Relaxed surfaces of CuIr (P63/mmc)

Miller indices refer to the conventional cell with roughly a = 5.3 Å, c = 8.7 Å. A slab's termination, or an adsorbate's site, needn't be the most stable one. Unless it was free, the lattice is the bulk crystal's, which may come from another functional.

A (0001) slab (8 Cu and 8 Ir atoms), relaxed in r2SCAN with the first 8 atoms held:
16
Lattice="5.2894 0 0 -2.6447 4.5808 0 0 0 20.8182" pbc="T T F"
Cu 0 1.51 5.938
Cu -1.337 3.826 5.938
Cu 1.337 3.826 5.938
Ir 2.645 1.527 5.952
Cu 0 0 8.076
Ir 2.645 0 8.076
Ir -1.322 2.29 8.076
Ir 1.322 2.29 8.076
Cu 1.316 0.76 10.223
Cu 3.974 0.76 10.223
Ir 0 3.054 10.241
Cu 2.645 3.062 10.223
Ir -1.322 2.291 12.366
Ir 1.322 2.291 12.366
Ir 0 4.58 12.366
Cu 0 0 12.462

A (0001) slab with H2O added as an adsorbate (24 Cu, 2 H, 24 Ir and 1 O atoms), relaxed in r2SCAN with the first 24 atoms held:
51
Lattice="0 9.1616 0 -7.9342 4.5808 0 0 0 20.8182" pbc="T T F"
Cu 0 0 5.851
Ir -3.97 2.292 5.941
Ir -1.32 2.292 5.941
Ir -5.289 4.578 5.941
Cu -2.645 4.581 5.851
Ir 0 4.578 5.941
Ir -6.614 6.873 5.941
Ir -3.965 6.873 5.941
Ir -1.325 6.873 5.941
Cu -5.289 9.162 5.851
Ir -2.645 9.159 5.941
Ir -6.609 11.453 5.941
Cu -1.332 0.769 8.076
Cu -2.645 3.043 8.076
Ir -5.289 3.054 8.076
Ir 0 3.054 8.076
Cu -6.602 5.35 8.076
Cu -3.977 5.35 8.076
Cu -1.313 5.35 8.076
Cu -5.289 7.624 8.076
Ir -2.645 7.635 8.076
Cu 0 7.624 8.076
Cu -6.621 9.931 8.076
Cu -3.958 9.931 8.076
Cu 0 -0.001 10.19
Ir -3.955 2.286 10.223
Ir -1.33 2.28 10.224
Ir -5.289 4.591 10.247
Cu -2.645 4.58 10.19
Ir -1.314 6.861 10.224
Ir -7.931 9.172 10.226
Cu -5.289 9.16 10.198
Ir -2.648 9.172 10.226
Ir -6.624 11.448 10.223
Ir -6.602 6.865 10.252
Ir -3.977 6.865 10.252
Cu -3.929 3.815 12.346
Cu -6.65 12.977 12.346
Cu -0.017 1.495 12.351
Cu -1.333 3.822 12.366
Ir -5.289 6.098 12.403
Cu -2.628 6.076 12.351
Cu -6.599 8.422 12.353
Cu -3.98 8.422 12.353
Cu -1.311 8.403 12.366
Ir -7.933 10.688 12.361
Cu -5.289 10.682 12.363
Ir -2.646 10.688 12.361
O -5.289 6.038 14.657
H -6.06 5.49 14.855
H -4.518 5.49 14.855

A (0001) slab with H2O added as an adsorbate (24 Cu, 2 H, 24 Ir and 1 O atoms), relaxed in r2SCAN with the first 24 atoms held:
51
Lattice="0 9.1616 0 -7.9342 4.5808 0 0 0 20.8182" pbc="T T F"
Cu 0 1.51 5.938
Cu -6.626 3.826 5.938
Cu -3.953 3.826 5.938
Cu -1.337 3.826 5.938
Cu -2.645 6.091 5.938
Cu -6.597 8.406 5.938
Cu -3.982 8.406 5.938
Cu -1.308 8.406 5.938
Cu -5.289 10.672 5.938
Ir -2.645 1.527 5.952
Ir -5.289 6.108 5.952
Ir 0 6.108 5.952
Cu 0 0 8.076
Ir -3.967 2.29 8.076
Ir -1.322 2.29 8.076
Ir -5.289 4.581 8.076
Cu -2.645 4.581 8.076
Ir 0 4.581 8.076
Ir -6.612 6.871 8.076
Ir -3.967 6.871 8.076
Ir -1.322 6.871 8.076
Cu -5.289 9.162 8.076
Ir -2.645 9.162 8.076
Ir -6.612 11.452 8.076
Cu -2.646 3.061 10.206
Cu -6.618 5.334 10.218
Cu -3.958 5.333 10.22
Cu -1.334 5.331 10.217
Ir -7.931 7.625 10.233
Cu -5.288 7.646 10.22
Cu -0.003 7.646 10.216
Cu -6.606 9.915 10.22
Cu -3.952 9.914 10.244
Cu -1.337 9.912 10.24
Ir -5.29 12.206 10.233
Ir -2.649 7.642 10.26
Ir -3.959 2.293 12.336
Ir -1.338 2.296 12.332
Ir -3.986 6.832 12.348
Ir -1.302 6.832 12.348
Ir -5.296 4.553 12.369
Ir -6.608 6.855 12.359
Ir -7.932 9.133 12.368
Cu -5.298 9.146 12.447
Ir -6.619 11.438 12.356
Cu -7.929 13.727 12.429
Cu -2.646 4.567 12.453
Ir -2.649 9.094 12.46
O -2.595 9.266 14.761
H -1.815 9.806 14.946
H -2.336 8.355 14.962

A (0001) slab with NH3 added as an adsorbate (24 Cu, 3 H, 24 Ir and 1 N atoms), relaxed in r2SCAN with the first 24 atoms held:
52
Lattice="0 9.1616 0 -7.9342 4.5808 0 0 0 20.8182" pbc="T T F"
Cu 0 0 5.851
Ir -3.97 2.292 5.941
Ir -1.32 2.292 5.941
Ir -5.289 4.578 5.941
Cu -2.645 4.581 5.851
Ir 0 4.578 5.941
Ir -6.614 6.873 5.941
Ir -3.965 6.873 5.941
Ir -1.325 6.873 5.941
Cu -5.289 9.162 5.851
Ir -2.645 9.159 5.941
Ir -6.609 11.453 5.941
Cu -1.332 0.769 8.076
Cu -2.645 3.043 8.076
Ir -5.289 3.054 8.076
Ir 0 3.054 8.076
Cu -6.602 5.35 8.076
Cu -3.977 5.35 8.076
Cu -1.313 5.35 8.076
Cu -5.289 7.624 8.076
Ir -2.645 7.635 8.076
Cu 0 7.624 8.076
Cu -6.621 9.931 8.076
Cu -3.958 9.931 8.076
Cu -0.001 0 10.194
Ir -5.287 4.591 10.227
Cu -2.645 4.58 10.193
Ir -0.004 4.591 10.227
Ir -6.605 6.863 10.227
Ir -3.978 6.869 10.227
Ir -1.312 6.869 10.227
Cu -5.289 9.162 10.193
Ir -6.619 11.444 10.227
Ir -3.958 2.285 10.251
Ir -1.332 2.285 10.251
Ir -2.645 9.173 10.251
Cu -3.951 3.849 12.347
Cu -1.34 3.848 12.348
Cu -7.917 6.078 12.348
Cu -4.003 8.397 12.348
Cu -1.288 8.398 12.348
Cu -5.309 10.658 12.347
Ir -2.645 1.527 12.422
Cu -6.619 3.821 12.37
Ir -5.29 6.108 12.361
Cu -2.645 6.101 12.37
Ir -0.001 6.108 12.361
Cu -6.606 8.402 12.37
N -2.655 1.533 14.58
H -3.48 2.009 14.925
H -1.834 2.01 14.932
H -2.657 9.745 14.932

A (0001) slab with NH3 added as an adsorbate (24 Cu, 3 H, 24 Ir and 1 N atoms), relaxed in r2SCAN with the first 24 atoms held:
52
Lattice="0 9.1616 0 -7.9342 4.5808 0 0 0 20.8182" pbc="T T F"
Cu 0 1.51 5.938
Cu -6.626 3.826 5.938
Cu -3.953 3.826 5.938
Cu -1.337 3.826 5.938
Cu -2.645 6.091 5.938
Cu -6.597 8.406 5.938
Cu -3.982 8.406 5.938
Cu -1.308 8.406 5.938
Cu -5.289 10.672 5.938
Ir -2.645 1.527 5.952
Ir -5.289 6.108 5.952
Ir 0 6.108 5.952
Cu 0 0 8.076
Ir -3.967 2.29 8.076
Ir -1.322 2.29 8.076
Ir -5.289 4.581 8.076
Cu -2.645 4.581 8.076
Ir 0 4.581 8.076
Ir -6.612 6.871 8.076
Ir -3.967 6.871 8.076
Ir -1.322 6.871 8.076
Cu -5.289 9.162 8.076
Ir -2.645 9.162 8.076
Ir -6.612 11.452 8.076
Cu -1.312 0.76 10.218
Cu -2.651 3.067 10.218
Cu -3.958 5.339 10.202
Cu -1.337 5.343 10.217
Cu -6.618 5.37 10.243
Cu -5.315 7.627 10.243
Ir -2.653 7.643 10.235
Cu -0.006 7.645 10.22
Cu -6.603 9.917 10.218
Cu -3.979 9.925 10.22
Ir -5.301 12.218 10.235
Ir -7.93 7.632 10.266
Ir -1.376 2.3 12.338
Ir -5.293 4.591 12.323
Ir -0.035 4.623 12.338
Ir -3.977 6.869 12.322
Cu -2.664 4.592 12.442
Ir -1.35 6.891 12.368
Cu -5.301 9.181 12.432
Ir -2.65 9.177 12.365
Cu -0.023 9.161 12.432
Ir -6.627 11.449 12.365
Ir -3.997 11.466 12.368
Ir -6.646 6.891 12.528
N -6.599 6.865 14.656
H -6.639 5.916 15.011
H -5.761 7.315 15.009
H -7.415 7.378 14.975
